Relaxed structures from a DFT study of an ordered alloy with Al on 1 of 4 Ga sites in GaN (P63mc); wurtzite structure, neutral Ga3AlN4 cell of symmetry P3m1, Al fills whole (0001) planes, in shear on (10-10) along [-12-10]

They can include metastable forms, forms that only their symmetry keeps from distorting, and reference structures, such as a clean host or a free molecule. Many lattices were held, and may come from another functional.

The crystal with its guest (Ga3AlN4), relaxed in r2SCAN with the lattice free:
{"group": "P3m1", "cell": {"a": 3.166, "c": 10.289}, "sites": [["Al", "1a", 0, 0, 0.9994], ["Ga", "1a", 0, 0, 0.4999], ["Ga", "1b", "1/3", "2/3", 0.247], ["Ga", "1b", "1/3", "2/3", 0.7531], ["N", "1a", 0, 0, 0.1831], ["N", "1a", 0, 0, 0.6901], ["N", "1b", "1/3", "2/3", 0.4372], ["N", "1b", "1/3", "2/3", 0.944]]}

The crystal with its guest (1 Al, 3 Ga and 4 N atoms), relaxed in r2SCAN with its shear strain held at 1.4% and its other strains free:
8
Lattice="-1.5444 -0.0001 2.7421 3.1655 0 0 0.0011 10.2887 0" pbc="T T T"
N 1.603 1.884 0.914
Ga 1.601 5.143 0.914
N 1.603 7.1 0.914
Al 1.597 10.283 0.914
Ga 0.023 2.541 1.828
N 0.021 4.498 1.829
Ga 0.022 7.749 1.828
N 0.019 9.713 1.828

The crystal with its guest (1 Al, 3 Ga and 4 N atoms), relaxed in r2SCAN with its shear strain held at 3.5% and its other strains free:
8
Lattice="-1.4854 0 2.7445 3.1626 0 0 0.0026 10.2868 0" pbc="T T T"
N 1.634 1.884 0.912
Ga 1.621 5.142 0.915
N 1.634 7.099 0.912
Al 1.619 10.281 0.914
Ga 0.059 2.541 1.83
N 0.047 4.497 1.833
Ga 0.059 7.748 1.83
N 0.049 9.711 1.832

The crystal with its guest (1 Al, 3 Ga and 4 N atoms), relaxed in r2SCAN with its shear strain held at 7% and its other strains free:
8
Lattice="-1.3845 -0.0004 2.7522 3.1529 0 0 0.0063 10.2803 0" pbc="T T T"
N 1.682 1.883 0.907
Ga 1.652 5.139 0.916
N 1.683 7.095 0.909
Al 1.655 10.274 0.916
Ga 0.121 2.539 1.835
N 0.09 4.494 1.844
Ga 0.121 7.742 1.838
N 0.1 9.705 1.844

The crystal with its guest (1 Al, 3 Ga and 4 N atoms), relaxed in r2SCAN with its shear strain held at 10.5% and its other strains free:
8
Lattice="-1.281 -0.0015 2.7641 3.1378 0 0 0.0131 10.2682 0" pbc="T T T"
N 1.726 1.88 0.899
Ga 1.688 5.132 0.917
N 1.731 7.087 0.902
Al 1.69 10.261 0.919
Ga 0.179 2.534 1.845
Ga 0.184 7.732 1.848
N 0.141 4.489 1.862
N 0.152 9.694 1.863

The crystal with its guest (1 Al, 3 Ga and 4 N atoms), relaxed in r2SCAN with its shear strain held at 14% and its other strains free:
8
Lattice="-1.1754 -0.0028 2.7784 3.1186 0 0 0.0143 10.2518 0" pbc="T T T"
N 1.77 1.877 0.889
Ga 1.718 5.122 0.922
N 1.772 7.076 0.895
Al 1.716 10.244 0.919
Ga 0.24 2.528 1.856
N 0.187 4.481 1.888
Ga 0.241 7.718 1.862
N 0.197 9.678 1.884

The crystal with its guest (1 Al, 3 Ga and 4 N atoms), relaxed in r2SCAN with its shear strain held at 17.5% and its other strains free:
8
Lattice="-1.0677 -0.0053 2.794 3.0949 0 0 0.0166 10.2315 0" pbc="T T T"
N 1.811 1.873 0.875
Ga 1.743 5.11 0.922
N 1.814 7.062 0.887
Al 1.743 10.223 0.922
Ga 0.301 2.521 1.867
N 0.231 4.471 1.912
Ga 0.302 7.701 1.88
N 0.244 9.658 1.911

The crystal with its guest (1 Al, 3 Ga and 4 N atoms), relaxed in r2SCAN with its shear strain held at 21% and its other strains free:
8
Lattice="-0.9588 -0.0061 2.8117 3.0692 0 0 0.0168 10.2028 0" pbc="T T T"
N 1.852 1.868 0.863
Ga 1.765 5.094 0.923
N 1.849 7.043 0.871
Al 1.77 10.192 0.925
Ga 0.361 2.511 1.885
N 0.274 4.459 1.943
Ga 0.358 7.679 1.894
N 0.292 9.633 1.944

The crystal with its guest (1 Al, 3 Ga and 4 N atoms), relaxed in r2SCAN with its shear strain held at 24.5% and its other strains free:
8
Lattice="-0.8484 -0.0065 2.8278 3.0403 0 0 0.0267 10.1698 0" pbc="T T T"
N 1.889 1.863 0.848
Ga 1.795 5.076 0.921
N 1.894 7.022 0.858
Al 1.804 10.157 0.922
Ga 0.419 2.501 1.902
Ga 0.423 7.652 1.914
N 0.325 4.446 1.974
N 0.346 9.603 1.972

The crystal with its guest (1 Al, 3 Ga and 4 N atoms), relaxed in r2SCAN with its shear strain held at 31.5% and its other strains free:
8
Lattice="-0.625 -0.0069 2.8539 2.9774 0 0 0.0254 10.0847 0" pbc="T T T"
N 1.954 1.852 0.814
N 1.959 6.973 0.826
Ga 1.851 5.028 0.911
Al 1.863 10.064 0.903
Ga 0.522 2.471 1.941
N 0.418 4.415 2.036
Ga 0.525 7.582 1.956
N 0.438 9.53 2.028

The crystal with its guest (1 Al, 3 Ga and 4 N atoms), relaxed in r2SCAN with its shear strain held at 29.75% and its other strains free:
8
Lattice="-0.6816 -0.0067 2.8489 2.9946 0 0 0.0253 10.1057 0" pbc="T T T"
N 1.936 1.855 0.824
N 1.946 6.985 0.833
Ga 1.838 5.039 0.915
Al 1.845 10.087 0.912
Ga 0.496 2.479 1.931
Ga 0.503 7.6 1.942
N 0.396 4.422 2.021
N 0.413 9.548 2.017

The crystal with its guest (1 Al, 3 Ga and 4 N atoms), relaxed in r2SCAN with its shear strain held at 28% and its other strains free:
8
Lattice="-0.7373 -0.0064 2.842 3.01 0 0 0.0295 10.1293 0" pbc="T T T"
N 1.923 1.858 0.832
N 1.928 6.999 0.84
Ga 1.827 5.053 0.92
Al 1.835 10.113 0.916
Ga 0.473 2.487 1.921
Ga 0.475 7.619 1.93
N 0.375 4.431 2.007
N 0.395 9.568 2.002

The crystal with its guest (Ga3AlN4), relaxed in PBEsol with the lattice free:
{"group": "P3m1", "cell": {"a": 3.167, "c": 10.292}, "sites": [["Al", "1b", "1/3", "2/3", 0.9993], ["Ga", "1b", "1/3", "2/3", 0.4999], ["Ga", "1c", "2/3", "1/3", 0.2472], ["Ga", "1c", "2/3", "1/3", 0.753], ["N", "1b", "1/3", "2/3", 0.1836], ["N", "1b", "1/3", "2/3", 0.69], ["N", "1c", "2/3", "1/3", 0.4373], ["N", "1c", "2/3", "1/3", 0.9436]]}

The crystal with its guest (1 Al, 3 Ga and 4 N atoms), relaxed in PBEsol with its shear strain held at 1.4% and its other strains free:
8
Lattice="-1.5448 0 2.7431 3.1664 0 0 0.0013 10.2911 0" pbc="T T T"
N 1.605 1.889 0.914
Ga 1.599 5.145 0.914
N 1.604 7.101 0.914
Al 1.599 10.284 0.914
Ga 0.024 2.544 1.829
N 0.018 4.5 1.829
Ga 0.024 7.75 1.829
N 0.019 9.711 1.829

The crystal with its guest (1 Al, 3 Ga and 4 N atoms), relaxed in PBEsol with its shear strain held at 3.5% and its other strains free:
8
Lattice="-1.4857 -0.0001 2.7452 3.1634 0 0 0.004 10.2896 0" pbc="T T T"
N 1.635 1.889 0.913
Ga 1.621 5.144 0.914
N 1.635 7.1 0.913
Al 1.622 10.282 0.915
Ga 0.06 2.544 1.83
N 0.046 4.5 1.832
Ga 0.06 7.748 1.831
N 0.05 9.71 1.833

The crystal with its guest (1 Al, 3 Ga and 4 N atoms), relaxed in PBEsol with its shear strain held at 7% and its other strains free:
8
Lattice="-1.3849 -0.0009 2.7528 3.1537 0 0 0.0084 10.2828 0" pbc="T T T"
N 1.684 1.887 0.907
Ga 1.656 5.14 0.916
N 1.685 7.096 0.909
Al 1.658 10.275 0.916
Ga 0.121 2.541 1.836
N 0.092 4.496 1.844
Ga 0.121 7.743 1.838
N 0.099 9.703 1.845

The crystal with its guest (1 Al, 3 Ga and 4 N atoms), relaxed in PBEsol with its shear strain held at 10.5% and its other strains free:
8
Lattice="-1.2813 -0.002 2.7643 3.1385 0 0 0.0129 10.271 0" pbc="T T T"
N 1.731 1.885 0.899
Ga 1.688 5.133 0.92
N 1.73 7.088 0.902
Al 1.69 10.262 0.918
Ga 0.182 2.537 1.845
Ga 0.181 7.733 1.847
N 0.139 4.491 1.864
N 0.148 9.692 1.863

The crystal with its guest (1 Al, 3 Ga and 4 N atoms), relaxed in PBEsol with its shear strain held at 14% and its other strains free:
8
Lattice="-1.1749 -0.0034 2.7788 3.1178 0 0 0.0194 10.2562 0" pbc="T T T"
N 1.774 1.881 0.888
Ga 1.718 5.125 0.922
N 1.776 7.077 0.893
Al 1.723 10.246 0.921
Ga 0.243 2.532 1.856
N 0.186 4.484 1.888
Ga 0.244 7.721 1.861
N 0.199 9.678 1.888

The crystal with its guest (1 Al, 3 Ga and 4 N atoms), relaxed in PBEsol with its shear strain held at 17.5% and its other strains free:
8
Lattice="-1.0663 -0.005 2.7964 3.0925 0 0 0.0275 10.2335 0" pbc="T T T"
N 1.815 1.877 0.874
Ga 1.748 5.112 0.924
N 1.82 7.062 0.881
Al 1.754 10.223 0.923
Ga 0.304 2.524 1.87
N 0.236 4.473 1.918
Ga 0.308 7.702 1.877
N 0.25 9.656 1.918

The crystal with its guest (1 Al, 3 Ga and 4 N atoms), relaxed in PBEsol with its shear strain held at 21% and its other strains free:
8
Lattice="-0.9574 -0.006 2.8117 3.0667 0 0 0.035 10.2074 0" pbc="T T T"
N 1.858 1.873 0.859
Ga 1.776 5.098 0.927
N 1.863 7.046 0.87
Al 1.786 10.195 0.921
Ga 0.366 2.515 1.883
N 0.283 4.462 1.949
Ga 0.37 7.681 1.894
N 0.301 9.633 1.944

The crystal with its guest (1 Al, 3 Ga and 4 N atoms), relaxed in PBEsol with its shear strain held at 24.5% and its other strains free:
8
Lattice="-0.8474 -0.0069 2.8277 3.0388 0 0 0.04 10.1704 0" pbc="T T T"
N 1.897 1.867 0.843
Ga 1.801 5.077 0.924
N 1.903 7.023 0.856
Al 1.821 10.155 0.921
Ga 0.424 2.503 1.899
Ga 0.429 7.651 1.913
N 0.327 4.447 1.977
N 0.353 9.6 1.978

The crystal with its guest (1 Al, 3 Ga and 4 N atoms), relaxed in PBEsol with its shear strain held at 28% and its other strains free:
8
Lattice="-0.7356 -0.008 2.8423 3.0071 0 0 0.0386 10.1295 0" pbc="T T T"
N 1.931 1.861 0.827
N 1.935 6.998 0.84
Ga 1.826 5.054 0.919
Al 1.848 10.11 0.914
Ga 0.479 2.488 1.92
Ga 0.481 7.618 1.933
N 0.373 4.431 2.009
N 0.397 9.565 2.007

The crystal with its guest (1 Al, 3 Ga and 4 N atoms), relaxed in PBEsol with its shear strain held at 31.5% and its other strains free:
8
Lattice="-0.6234 -0.0084 2.8528 2.9746 0 0 0.0296 10.0811 0" pbc="T T T"
N 1.962 1.855 0.812
N 1.959 6.97 0.822
Ga 1.853 5.025 0.908
Al 1.874 10.056 0.9
Ga 0.527 2.471 1.943
N 0.415 4.414 2.037
Ga 0.521 7.577 1.956
N 0.435 9.524 2.034

The crystal with its guest (1 Al, 3 Ga and 4 N atoms), relaxed in PBEsol with its shear strain held at 29.75% and its other strains free:
8
Lattice="-0.6793 -0.0078 2.8485 2.9904 0 0 0.0379 10.1054 0" pbc="T T T"
N 1.946 1.858 0.818
N 1.952 6.983 0.832
Ga 1.84 5.04 0.914
Al 1.862 10.084 0.908
Ga 0.503 2.48 1.93
Ga 0.506 7.598 1.945
N 0.396 4.423 2.024
N 0.419 9.544 2.022

The crystal with its guest (1 Al, 3 Ga and 4 N atoms), relaxed in PBEsol with its shear strain held at 26.28% and its other strains free:
8
Lattice="-0.7904 -0.0078 2.8359 3.0222 0 0 0.0362 10.1512 0" pbc="T T T"
N 1.915 1.864 0.835
N 1.917 7.011 0.848
Ga 1.812 5.066 0.922
Al 1.831 10.134 0.917
Ga 0.452 2.495 1.91
Ga 0.453 7.635 1.924
N 0.349 4.44 1.994
N 0.372 9.584 1.993

The crystal with its guest (Ga3AlN4), relaxed in RPBE with the lattice free:
{"group": "P3m1", "cell": {"a": 3.219, "c": 10.464}, "sites": [["Al", "1b", "1/3", "2/3", 0.9995], ["Ga", "1b", "1/3", "2/3", 0.4998], ["Ga", "1c", "2/3", "1/3", 0.2466], ["Ga", "1c", "2/3", "1/3", 0.7535], ["N", "1b", "1/3", "2/3", 0.1826], ["N", "1b", "1/3", "2/3", 0.6903], ["N", "1c", "2/3", "1/3", 0.437], ["N", "1c", "2/3", "1/3", 0.9446]]}

The crystal with its guest (1 Al, 3 Ga and 4 N atoms), relaxed in RPBE with its shear strain held at 1.4% and its other strains free:
8
Lattice="-1.5702 0 2.7882 3.2185 0 0 0.001 10.4637 0" pbc="T T T"
N 1.631 1.911 0.929
Ga 1.625 5.23 0.929
N 1.63 7.224 0.929
Al 1.624 10.458 0.929
Ga 0.025 2.58 1.859
N 0.019 4.573 1.859
Ga 0.025 7.885 1.859
N 0.02 9.884 1.859

The crystal with its guest (1 Al, 3 Ga and 4 N atoms), relaxed in RPBE with its shear strain held at 3.5% and its other strains free:
8
Lattice="-1.5103 -0.0001 2.7905 3.2157 0 0 0.0029 10.4621 0" pbc="T T T"
N 1.661 1.911 0.928
Ga 1.646 5.229 0.93
N 1.661 7.222 0.928
Al 1.646 10.457 0.93
Ga 0.062 2.58 1.86
N 0.047 4.572 1.862
Ga 0.062 7.883 1.861
N 0.05 9.882 1.863

The crystal with its guest (1 Al, 3 Ga and 4 N atoms), relaxed in RPBE with its shear strain held at 7% and its other strains free:
8
Lattice="-1.4082 -0.0009 2.798 3.2066 0 0 0.006 10.4559 0" pbc="T T T"
N 1.709 1.909 0.923
Ga 1.682 5.226 0.932
N 1.71 7.218 0.924
Al 1.68 10.45 0.931
Ga 0.123 2.578 1.866
N 0.095 4.569 1.874
Ga 0.123 7.878 1.867
N 0.1 9.876 1.874

The crystal with its guest (1 Al, 3 Ga and 4 N atoms), relaxed in RPBE with its shear strain held at 10.5% and its other strains free:
8
Lattice="-1.3031 -0.0017 2.8096 3.1917 0 0 0.009 10.4464 0" pbc="T T T"
N 1.756 1.907 0.915
Ga 1.712 5.221 0.935
N 1.756 7.211 0.918
Al 1.71 10.44 0.934
Ga 0.186 2.574 1.875
N 0.142 4.564 1.893
Ga 0.185 7.871 1.877
N 0.15 9.867 1.892

The crystal with its guest (1 Al, 3 Ga and 4 N atoms), relaxed in RPBE with its shear strain held at 14% and its other strains free:
8
Lattice="-1.196 -0.0026 2.824 3.1725 0 0 0.0159 10.4342 0" pbc="T T T"
N 1.801 1.904 0.906
Ga 1.742 5.214 0.937
N 1.802 7.203 0.909
Al 1.744 10.428 0.937
Ga 0.249 2.57 1.886
N 0.19 4.558 1.916
Ga 0.25 7.861 1.889
N 0.203 9.855 1.916

The crystal with its guest (1 Al, 3 Ga and 4 N atoms), relaxed in RPBE with its shear strain held at 17.5% and its other strains free:
8
Lattice="-1.0869 -0.0038 2.8411 3.1494 0 0 0.021 10.4132 0" pbc="T T T"
N 1.843 1.9 0.893
Ga 1.77 5.203 0.941
N 1.846 7.188 0.899
Al 1.773 10.406 0.939
Ga 0.311 2.564 1.898
N 0.239 4.548 1.945
Ga 0.314 7.845 1.905
N 0.254 9.835 1.943

The crystal with its guest (1 Al, 3 Ga and 4 N atoms), relaxed in RPBE with its shear strain held at 21% and its other strains free:
8
Lattice="-0.9757 -0.0058 2.8595 3.1223 0 0 0.026 10.3887 0" pbc="T T T"
N 1.882 1.894 0.879
Ga 1.795 5.19 0.942
N 1.887 7.172 0.886
Al 1.802 10.38 0.943
Ga 0.374 2.556 1.915
Ga 0.377 7.825 1.922
N 0.286 4.537 1.975
N 0.306 9.811 1.976

The crystal with its guest (1 Al, 3 Ga and 4 N atoms), relaxed in RPBE with its shear strain held at 24.5% and its other strains free:
8
Lattice="-0.865 -0.0067 2.8752 3.096 0 0 0.0276 10.3586 0" pbc="T T T"
N 1.922 1.889 0.864
Ga 1.82 5.174 0.941
N 1.924 7.153 0.873
Al 1.832 10.349 0.943
Ga 0.434 2.546 1.93
Ga 0.435 7.801 1.94
N 0.332 4.524 2.004
N 0.356 9.783 2.006

The crystal with its guest (1 Al, 3 Ga and 4 N atoms), relaxed in RPBE with its shear strain held at 31.5% and its other strains free:
8
Lattice="-0.6391 -0.007 2.9027 3.0346 0 0 0.0266 10.2851 0" pbc="T T T"
N 1.989 1.879 0.832
N 1.992 7.108 0.843
Ga 1.876 5.132 0.932
Al 1.889 10.27 0.927
Ga 0.543 2.522 1.967
Ga 0.542 7.742 1.981
N 0.428 4.496 2.066
N 0.45 9.719 2.061

The crystal with its guest (1 Al, 3 Ga and 4 N atoms), relaxed in RPBE with its shear strain held at 28% and its other strains free:
8
Lattice="-0.7521 -0.0069 2.8908 3.0655 0 0 0.0284 10.3246 0" pbc="T T T"
N 1.957 1.884 0.848
Ga 1.848 5.155 0.939
N 1.959 7.131 0.859
Al 1.859 10.312 0.937
Ga 0.49 2.535 1.948
N 0.38 4.51 2.037
Ga 0.491 7.774 1.961
N 0.403 9.754 2.035
